Relaxed point defects in Mg3Sb2 (Ia-3)

Each is one defect in a periodic cell, named by the atoms that it adds and removes. Nearby atoms may have rearranged, and its site needn't be the most stable one. Unless it was free, the lattice is the bulk crystal's, which may come from another functional.

One Mg vacancy (Mg47Sb32, net moment 1.7 μB), relaxed in r2SCAN+rVV10:
79
Lattice="0 0 -13.2685 0 13.2685 0 13.2685 13.2685 -13.2685" pbc="T T T"
Mg 11.835 15.04 -24.853
Mg 11.569 21.355 -24.77
Sb 13.266 23.222 -23.446
Sb 10.18 13.258 -23.239
Mg 11.572 18.439 -21.681
Mg 11.845 24.793 -21.577
Mg 11.5 14.952 -21.348
Mg 8.399 21.605 -21.347
Sb 9.951 10.174 -19.899
Sb 9.928 16.805 -19.921
Sb 13.257 19.93 -19.922
Sb 13.235 13.32 -19.843
Mg 8.395 14.974 -18.438
Mg 11.503 21.612 -18.431
Mg 5.152 8.418 -18.207
Mg 8.083 11.51 -18.208
Mg 11.846 18.095 -18.244
Mg 11.582 11.834 -18.112
Mg 4.891 14.739 -18.124
Mg 8.329 18.448 -18.126
Sb 6.632 16.592 -16.789
Sb 3.514 6.653 -16.576
Sb 9.721 13.277 -16.574
Sb 10.196 19.879 -16.591
Sb 6.668 9.915 -16.372
Mg 11.617 14.746 -15.098
Mg 4.966 11.782 -15.027
Mg 5.153 18.134 -14.965
Mg 8.355 21.325 -15.045
Mg 11.829 21.657 -14.966
Mg 1.793 14.962 -14.873
Mg 8.087 15.045 -14.947
Mg 11.58 18.141 -14.792
Mg 4.87 8.335 -14.727
Mg 8.404 11.565 -14.726
Sb 3.298 3.515 -13.285
Sb 0.003 6.619 -13.262
Sb 6.634 6.635 -13.269
Sb 9.97 16.38 -13.276
Sb 9.955 22.997 -13.273
Sb 3.33 10.146 -13.231
Sb 6.652 13.256 -13.239
Mg 1.775 8.307 -11.8
Mg 11.523 11.583 -11.846
Mg 4.845 14.955 -11.818
Mg 8.418 18.216 -11.822
Mg 1.455 4.842 -11.571
Mg 8.086 8.414 -11.573
Mg 4.927 5.161 -11.521
Mg 5.163 11.514 -11.544
Mg 1.693 11.827 -11.507
Mg 8.352 14.729 -11.501
Sb 6.632 16.586 -10.183
Sb 3.114 6.61 -9.933
Sb 3.507 13.288 -9.932
Sb 9.728 19.913 -9.946
Sb 0.006 3.308 -9.722
Sb 6.637 9.959 -9.726
Mg 4.926 8.109 -8.391
Mg 8.342 11.827 -8.4
Mg 1.462 8.413 -8.339
Mg 1.682 14.73 -8.3
Mg 5.162 15.064 -8.318
Mg 8.069 18.139 -8.337
Mg 1.763 4.923 -8.054
Mg 4.857 11.596 -8.081
Sb 6.618 6.635 -6.629
Sb 3.297 9.768 -6.633
Sb 6.636 13.284 -6.639
Sb 3.295 16.365 -6.588
Mg 4.841 4.936 -5.155
Mg 1.77 11.678 -5.172
Mg 1.682 8.118 -4.867
Sb 0.003 9.967 -3.517
Sb 3.175 13.222 -3.304
Sb 0.057 3.258 -3.23
Mg 1.664 5.132 -1.818
Mg 1.516 11.512 -1.707
Sb 0.023 13.288 -0.027
